Relaxed structures: Ru3La on amorphous HfO2

The learned potential PET-MAD made the oxide and the electrode by melting and quenching. DFT then relaxed the atoms toward forces of 0.1 eV/Å.

A periodic stack of oxide and electrode (Hf42La16O84Ru47), relaxed in r2SCAN:
189
Lattice="10.5 0 0 0 10.5 0 0 0 27.039" pbc="T T T"
Hf 2.923 1.749 0.091
O 4.046 3.476 0.074
O 1.527 5.879 0.108
O 8.368 3.303 0.46
Hf 5.432 10.118 0.523
Hf 6.377 2.712 0.569
Hf 5.781 6.762 0.714
O 1.344 8.426 0.653
O 4.207 8.474 0.805
O 6.873 8.639 0.834
O 3.907 6.028 1.006
O 9.824 5.291 1.098
O 9.413 8.229 1.067
Hf 10.327 3.352 1.312
O 2.032 0.453 1.36
O 4.752 1.449 1.391
Hf 0.099 9.976 1.544
O 1.962 3.059 1.738
O 7.437 6.082 1.769
Hf 0.457 6.84 1.765
Hf 3.642 4.338 2.011
O 10.268 1.542 2.228
O 5.601 3.965 2.178
O 7.151 2.08 2.533
Hf 7.803 8.202 2.628
O 5.674 9.957 2.591
O 8.755 10.052 2.676
O 2.252 7.514 2.843
O 5.662 7.431 2.988
Hf 4.004 8.671 3.036
Hf 2.044 1.328 3.259
O 9.556 7.272 3.334
Hf 7.225 4.351 3.375
O 0.927 5.322 3.43
Hf 5.396 1.315 3.479
O 9.132 3.538 3.582
O 0.883 10.071 3.65
Hf 8.704 1.295 3.692
O 3.683 2.622 3.687
O 3.607 0.076 3.819
O 3.815 5.316 3.767
Hf 2.269 6.491 4.606
O 6.899 0.684 4.697
O 0.949 2.161 4.66
O 6.049 3.342 4.688
O 7.406 5.831 4.711
O 7.547 8.405 4.658
O 3.899 7.842 4.916
Hf 0.292 3.976 4.99
Hf 4.182 3.934 5.297
Hf 5.799 7.038 5.312
Hf 9.2 7.041 5.282
O 0.812 7.705 5.349
O 9.288 0.394 5.432
Hf 0.456 9.711 5.611
O 2.13 4.685 5.725
O 9.836 5.378 6.119
O 4.927 5.513 6.302
Hf 7.497 9.905 6.274
O 9.321 8.599 6.59
O 4.02 2.613 6.799
O 1.862 10.369 6.819
O 6.489 8.028 6.874
O 5.587 0.101 7.008
Hf 3.665 0.718 7.389
Ru 9.024 1.544 7.415
La 6.631 2.286 7.874
La 10.116 4.396 8.516
La 3.377 4.371 8.622
La 0.608 0.692 8.963
La 5.669 9.014 9.002
La 9.078 7.823 9.065
Ru 8.438 10.478 9.612
Ru 3.701 0.961 9.961
Ru 8.576 2.516 10.243
Ru 0.908 5.499 10.268
La 2.373 8.123 10.341
La 6.932 4.919 10.385
Ru 6.226 1.094 10.823
Ru 4.66 3.212 11.049
Ru 3.522 5.332 11.208
Ru 5.592 6.906 11.438
Ru 10.252 9.454 11.408
Ru 7.397 8.873 11.455
La 1.323 2.742 11.625
Ru 4.774 9.507 11.669
Ru 2.183 10.489 11.933
Ru 9.306 4.545 12.014
Ru 10.036 7.141 11.955
Ru 8.508 0.647 12.081
Ru 7.12 2.778 12.552
Ru 4.4 1.389 12.722
Ru 1.497 5.802 12.741
Ru 7.858 6.667 12.88
Ru 3.664 7.209 12.974
Ru 6.506 0.252 13.536
Ru 0.153 0.291 13.571
Ru 9.468 2.436 13.665
Ru 2.976 3.526 13.699
Ru 5.949 8.255 13.712
Ru 8.637 8.97 13.738
Ru 3.687 9.632 13.944
La 5.439 5.002 14.032
Ru 2.326 1.203 14.386
Ru 0.499 4.357 14.356
Ru 8.318 4.549 14.432
La 1.165 8.304 14.472
Ru 9.846 6.544 14.853
Ru 4.902 1.961 15.094
Ru 7.278 2.343 15.074
Ru 8.731 0.395 15.442
Ru 2.919 5.634 15.362
Ru 7.481 7.095 15.447
Ru 4.239 7.697 15.547
Ru 6.839 9.392 15.912
Ru 1.673 3.077 16.035
Ru 0.561 0.748 16.138
Ru 4.746 10.303 16.114
Ru 9.609 3.093 16.261
Ru 4.183 3.784 16.535
Ru 2.412 9.71 16.514
Ru 6.673 3.717 16.937
Ru 8.369 5.482 17.128
La 9.349 8.55 17.395
La 0.906 5.553 17.502
La 5.528 6.481 17.857
La 3.369 1.443 17.967
La 8.204 1.785 18.175
O 0.07 6.48 19.729
Hf 8.411 6.024 19.793
O 6.498 5.172 20.03
O 2.716 0.984 20.243
O 7.629 7.829 20.19
O 5.424 9.975 20.717
Hf 1.189 2.076 20.933
O 1.658 3.972 20.874
O 9.749 1.766 21.007
O 4.476 2.878 21.549
Hf 0.798 5.859 21.471
Hf 4.204 0.711 21.609
O 9.385 5.186 21.621
Hf 6.023 4.279 21.699
Hf 6.899 8.974 21.667
O 8.785 9.868 21.827
O 2.857 6.01 22.005
O 7.512 3.106 22.287
O 2.955 9.617 22.436
Hf 8.536 1.299 22.562
O 7.111 5.754 22.606
O 0.774 7.629 22.592
O 6.641 0.512 22.728
O 2.119 1.964 22.688
Hf 2.934 3.952 22.742
O 5.152 7.841 22.929
Hf 3.097 7.687 23.177
O 0.932 4.647 23.301
Hf 9.855 8.841 23.336
Hf 8.714 4.521 23.422
O 4.798 4.724 23.363
O 7.851 8.14 23.384
O 4.368 0.946 23.657
O 0.377 0.084 23.772
O 9.442 2.635 23.918
Hf 2.617 0.156 24.222
Hf 6.489 6.904 24.215
O 8.367 0.386 24.634
Hf 6.121 0.708 24.747
O 2.92 3.76 24.827
O 7.203 4.909 24.819
O 2.356 6.466 24.79
O 2.859 8.83 24.977
O 9.669 5.257 25.169
O 9.742 8.42 25.221
Hf 10.175 1.334 25.318
Hf 1.189 4.878 25.31
Hf 4.918 4.381 25.387
O 5.971 2.635 25.464
O 6.246 9.335 25.482
O 1.669 1.135 25.687
O 4.922 6.543 25.675
O 4.161 0.504 26.112
O 7.518 7.095 26.12
Hf 8.27 9.154 26.284
O 0.404 3.107 26.453
Hf 2.779 7.436 26.621
Hf 8.267 5.293 26.705
O 9.712 0.169 26.912
O 6.936 0.796 26.924
O 6.245 4.795 27.009

A periodic stack of oxide and electrode (Hf42La16O84Ru47), relaxed in r2SCAN:
189
Lattice="10.5 0 0 0 10.5 0 0 0 26.7575" pbc="T T T"
O 5.835 4.672 0.028
O 2.944 4.529 0.142
O 4.545 9.75 0.102
Hf 1.03 0.568 0.209
Hf 0.721 4.375 0.217
O 7.154 9.518 0.326
O 9.284 0.781 0.408
O 8.093 6.278 0.438
Hf 4.347 5.86 0.746
O 9.563 8.526 0.686
Hf 7.756 4.323 0.957
O 2.937 7.367 0.965
O 5.282 1.754 1.208
Hf 0.875 7.518 1.233
Hf 3.504 2.932 1.361
Hf 7.679 7.946 1.4
O 9.625 3.574 1.591
O 1.929 9.593 1.759
O 1.657 3.23 1.948
Hf 3.923 8.982 1.886
O 0.838 5.673 1.988
O 5.534 7.503 1.953
O 0.519 0.976 2.23
Hf 9.056 1.542 2.319
O 4.318 4.65 2.382
O 7.349 2.887 2.472
O 7.189 5.43 2.771
O 7.47 0.364 2.958
O 4.588 10.345 3.087
Hf 5.803 1.624 3.212
O 0.246 8.134 3.288
O 3.864 2.386 3.369
O 8.01 8.075 3.381
Hf 0.687 4.047 3.539
Hf 0.983 10.037 3.571
O 3.124 8.291 3.777
O 9.448 2.789 3.94
Hf 6.246 6.855 4.043
O 9.749 5.33 4.153
O 9.684 0.211 4.332
Hf 7.952 4.205 4.342
Hf 4.089 4.051 4.506
O 2.265 5 4.475
O 6.085 3.249 4.742
Hf 9.563 7.242 4.771
Hf 7.633 9.931 4.845
O 4.628 6.007 4.905
O 2.233 0.144 4.972
O 5.786 0.597 5.034
O 5.955 8.607 5.002
O 1.078 2.73 5.232
Hf 2.702 6.973 5.163
Hf 4.123 9.788 5.151
O 7.581 6.064 5.294
Hf 9.664 1.868 5.82
O 0.796 7.175 5.83
O 8.631 8.563 5.975
O 7.862 0.941 6.185
O 8.588 3.548 6.227
O 3.945 3.136 6.352
O 3.45 8.293 6.419
Hf 2.233 1.801 6.703
O 4.058 0.593 6.803
Hf 5.789 1.845 6.771
O 0.302 1.081 7.213
La 7.251 8.24 8.207
La 7.996 4.516 8.36
La 1.045 7.567 8.373
Ru 1.187 0.211 8.931
La 4.005 4.253 8.919
La 3.887 10.112 8.985
Ru 6.145 1.963 9.344
Ru 1.456 2.933 9.28
La 9.477 1.523 9.823
Ru 9.55 8.975 10.033
Ru 6.94 10.236 10.027
Ru 8.883 6.674 10.067
Ru 0.442 5.016 10.162
Ru 4.411 6.762 10.194
Ru 2.158 6.662 10.994
Ru 2.075 1.217 11.095
Ru 8.422 4.283 11.113
Ru 1.334 9.319 11.13
Ru 6.489 6.176 11.228
Ru 6.032 3.545 11.302
Ru 2.563 3.861 11.388
Ru 7.54 8.54 11.69
Ru 4.217 1.803 11.834
Ru 0.096 3.519 12.229
La 4.462 9.017 12.151
Ru 9.768 9.729 12.425
La 7.258 1.196 12.576
Ru 4.491 5.154 12.579
La 9.727 6.599 12.9
Ru 1.986 5.374 13.297
Ru 1.866 7.964 13.276
Ru 1.772 10.468 13.44
Ru 2.289 2.627 13.594
Ru 10.328 1.473 13.734
Ru 6.141 7.207 13.68
Ru 4.816 3.191 13.98
La 7.565 4.308 14.128
Ru 7.559 9.349 14.069
Ru 4.126 0.805 14.233
Ru 3.844 6.774 14.419
Ru 0.373 3.91 14.704
Ru 6.475 1.255 15.278
La 10.094 9.093 15.264
Ru 5.234 9.388 15.3
Ru 3.146 4.454 15.401
Ru 2.774 9.048 15.475
Ru 8.939 1.503 15.841
Ru 1.622 6.756 15.838
Ru 7.484 7.222 15.773
Ru 9.656 5.986 15.905
Ru 5.473 3.672 16.384
La 1.817 1.467 16.679
Ru 9.428 3.609 16.778
Ru 7.186 9.383 16.828
Ru 7.354 4.988 16.927
Ru 1.141 4.757 17.344
La 4.419 6.764 17.391
Ru 1.002 9.047 17.517
Ru 9.276 10.301 17.61
Ru 3.388 3.835 17.725
La 5.98 1.404 17.967
La 9.517 7.019 18.437
O 1.407 1.298 19.514
La 9.72 2.604 19.499
O 3.787 6.177 19.922
O 4.342 2.44 20.03
Hf 1.849 5.474 19.961
O 7.372 1.753 20.107
Hf 0.866 9.97 20.105
O 8.832 8.386 20.262
O 0.232 6.534 20.579
O 1.442 3.629 20.736
Hf 7.928 10.162 20.675
O 9.709 0.473 20.825
Hf 2.646 1.971 20.979
O 6.321 4.364 21.112
Hf 5.371 6.191 21.103
O 2.78 10.305 21.096
O 9.438 4.063 21.303
Hf 5.885 2.329 21.371
O 6.077 0.237 21.563
O 5.324 8.23 21.565
O 7.471 6.502 21.93
Hf 9.541 7.538 21.938
O 0.532 8.941 22.028
O 2.176 5.436 22.251
Hf 4.399 9.945 22.297
O 4.183 1.629 22.521
Hf 7.959 4.522 22.516
O 7.971 8.976 22.573
Hf 0.593 4.076 22.725
O 1.751 2.333 22.934
O 4.905 6.118 22.994
O 6.732 2.953 23.177
O 9.654 5.808 23.254
Hf 6.565 7.756 23.383
O 9.447 3.101 23.635
Hf 1.045 9.305 23.944
Hf 3.013 5.725 24.008
O 2.388 7.735 23.989
O 2.93 10.377 24.021
O 5.148 9.082 24.069
Hf 3.158 1.984 24.413
O 4.041 3.881 24.357
O 7.304 5.237 24.413
O 9.985 8.162 24.461
O 1.397 4.612 24.614
Hf 5.974 3.715 24.921
O 10.417 0.263 24.972
O 7.718 0.557 25.024
O 5.091 1.71 25.085
O 7.654 7.828 25.091
Hf 9.107 6.272 25.233
Hf 9.175 2.203 25.341
Hf 3.615 8.653 25.401
O 4.254 6.74 25.573
Hf 8.806 9.529 25.681
O 9.258 4.333 26.029
O 1.687 9.259 26.056
O 0.515 2.454 26.181
O 7.314 2.679 26.298
Hf 6.136 0.726 26.424
O 0.362 6.38 26.373
O 2.783 1.576 26.556

A periodic stack of oxide and electrode (Hf42La16O84Ru47), relaxed in r2SCAN:
189
Lattice="10.5 0 0 0 10.5 0 0 0 26.8044" pbc="T T T"
Hf 5.744 1.603 0.003
Hf 8.258 9.404 0.03
Hf 3.312 9.147 0.056
Hf 5.598 6.558 0.318
O 9.8 7.953 0.35
O 1.974 0.188 0.68
O 4.548 0.116 0.999
O 1.607 5.359 1.03
O 6.82 8.285 1.042
O 7.178 0.485 1.095
O 7.086 5.379 1.147
O 1.783 7.935 1.152
O 9.565 4.621 1.438
O 4.217 5.434 1.444
O 10.407 2.144 1.48
O 5.605 2.777 1.61
O 2.799 2.966 1.575
O 4.301 7.972 1.556
O 9.496 10.08 1.679
Hf 0.039 8.467 2.32
Hf 8.59 1.255 2.4
Hf 0.932 3.739 2.429
Hf 5.844 9.466 2.43
Hf 2.813 0.83 2.535
Hf 2.862 6.744 2.467
Hf 4.583 3.858 2.858
Hf 8.092 5.117 2.871
O 8.97 6.967 2.922
O 1.45 9.876 3.152
O 8.365 3.123 3.365
O 2.669 4.829 3.389
O 0.963 6.915 3.462
O 4.171 10.137 3.473
O 7.312 10.476 3.505
O 1.562 1.963 3.678
O 5.96 5.12 3.727
O 5.785 8.169 4.002
O 4.049 2.36 4.057
O 9.496 1.024 4.227
O 0.227 4.362 4.275
O 9.806 9.027 4.255
O 3.298 7.209 4.461
Hf 9.505 7.124 4.91
Hf 0.671 0.075 4.988
O 8.23 5.524 4.953
Hf 1.921 5.783 5.12
Hf 9.503 2.917 5.2
Hf 6.32 6.513 5.279
Hf 4.29 9.107 5.321
Hf 8.091 10.162 5.354
Hf 2.733 2.319 5.597
O 2.616 0.067 5.665
O 7.862 8.007 5.798
O 5.963 10.238 5.924
O 0.641 2.012 6.028
O 7.922 1.691 6.085
O 2.734 4.275 6.113
O 0.511 6.734 6.158
O 5.067 7.638 6.493
O 9.859 10.071 6.513
O 6.3 5.375 6.922
Hf 6.092 1.511 7.037
O 4.093 2.052 7.027
La 8.207 4.57 8.127
La 4.345 4.592 8.163
La 1.298 7.94 8.224
La 6.848 8.363 8.196
Ru 3.902 7.804 8.308
La 9.576 0.998 8.648
La 3.421 0.437 8.969
Ru 6.637 0.671 9.217
Ru 9.689 6.612 9.77
Ru 5.938 3.153 9.88
Ru 1.145 0.243 9.99
Ru 0.956 5.085 9.956
Ru 3.059 6.3 10.233
Ru 5.311 8.738 10.417
Ru 9.887 8.893 10.646
Ru 7.905 4.645 10.786
Ru 7.617 7.236 10.82
Ru 5.485 5.918 10.943
Ru 10.371 3.295 11.083
Ru 7.76 2.065 11.19
Ru 7.543 9.824 11.179
Ru 5.302 0.829 11.414
La 2.73 3.079 11.586
La 2.841 8.958 11.928
La 0.036 0.69 12.644
Ru 3.736 6.132 12.665
La 0.287 6.291 12.717
Ru 6.014 7.953 12.733
Ru 8.77 3.63 12.97
Ru 8.722 8.483 12.961
Ru 7.609 5.945 13.108
La 5.703 3.525 13.278
Ru 4.253 0.5 13.465
La 7.181 0.414 13.932
Ru 0.443 3.388 14.244
Ru 2.775 4.635 14.277
Ru 2.674 2.026 14.545
Ru 5.387 6.303 14.692
Ru 2.973 7.378 14.74
Ru 4.9 8.881 14.917
Ru 7.458 7.759 15.045
Ru 9.822 9.264 14.991
Ru 8.671 4.971 15.195
Ru 2.399 9.869 15.172
Ru 8.678 2.402 15.359
Ru 0.375 1.251 15.551
Ru 0.506 5.461 15.807
Ru 4.565 3.309 15.883
Ru 0.918 7.738 15.939
Ru 4.67 0.734 16.143
Ru 6.638 4.899 16.35
Ru 3.518 5.75 16.476
Ru 6.7 2.309 16.619
Ru 2.08 3.647 16.57
Ru 8.666 0.092 16.738
Ru 6.488 9.677 16.782
Ru 5.778 7.264 16.992
Ru 2.509 1.258 17.179
Ru 0.611 9.919 17.345
La 8.922 7.354 17.696
La 3.403 8.613 17.827
La 9.919 2.979 17.886
La 4.746 4.284 18.788
Hf 2.594 1.422 19.732
Hf 0.521 9.53 19.776
O 10.491 7.486 19.91
O 2.647 9.653 20.117
O 9.147 3.229 20.32
O 2.953 3.338 20.335
O 0.698 1.093 20.485
O 4.516 1.062 20.532
O 7.314 6.124 20.511
O 4.105 5.83 20.62
O 9.192 9.901 20.641
O 6.203 3.637 20.85
O 5.758 8.566 20.806
O 7.423 1.092 21.002
Hf 7.949 4.494 21.35
Hf 9.398 1.469 21.362
Hf 4.203 9.732 21.423
Hf 5.638 6.642 21.625
Hf 5.81 1.943 21.822
Hf 0.052 7.045 21.786
Hf 7.627 9.525 21.838
Hf 3.063 4.525 21.948
O 1.371 5.571 22.321
O 1.059 8.601 22.376
O 8.888 7.964 22.541
O 2.965 0.457 22.681
O 9.383 5.441 22.712
O 5.804 10.48 22.713
O 6.857 5.369 22.944
O 9.533 2.726 22.988
O 4.303 2.996 22.959
O 8.596 0.301 23.11
O 4.415 5.556 23.115
O 6.462 7.901 23.144
O 3.923 8.558 23.068
O 1.812 3.216 23.23
O 6.819 2.746 23.54
Hf 2.168 9.369 23.791
Hf 0.254 4.293 23.875
Hf 8.032 6.774 24.004
Hf 2.945 1.823 24.212
Hf 5.516 4.337 24.258
Hf 8.342 1.756 24.533
Hf 5.622 9.262 24.466
O 1.298 0.517 24.676
O 3.812 10.291 25.146
O 7.658 8.377 25.216
O 1.627 5.197 25.287
O 9.618 5.924 25.311
O 6.637 0.341 25.357
O 9.741 3.215 25.435
O 6.966 5.599 25.442
O 1.899 8.177 25.456
O 4.446 2.7 25.556
O 4.515 5.25 25.828
O 9.303 0.5 25.923
O 1.906 2.662 25.871
O 4.841 8.04 25.881
O 7.336 2.854 26.218
Hf 0.797 6.746 26.396
Hf 0.585 1.285 26.501
Hf 8.447 4.536 26.528
Hf 2.966 4.228 26.629
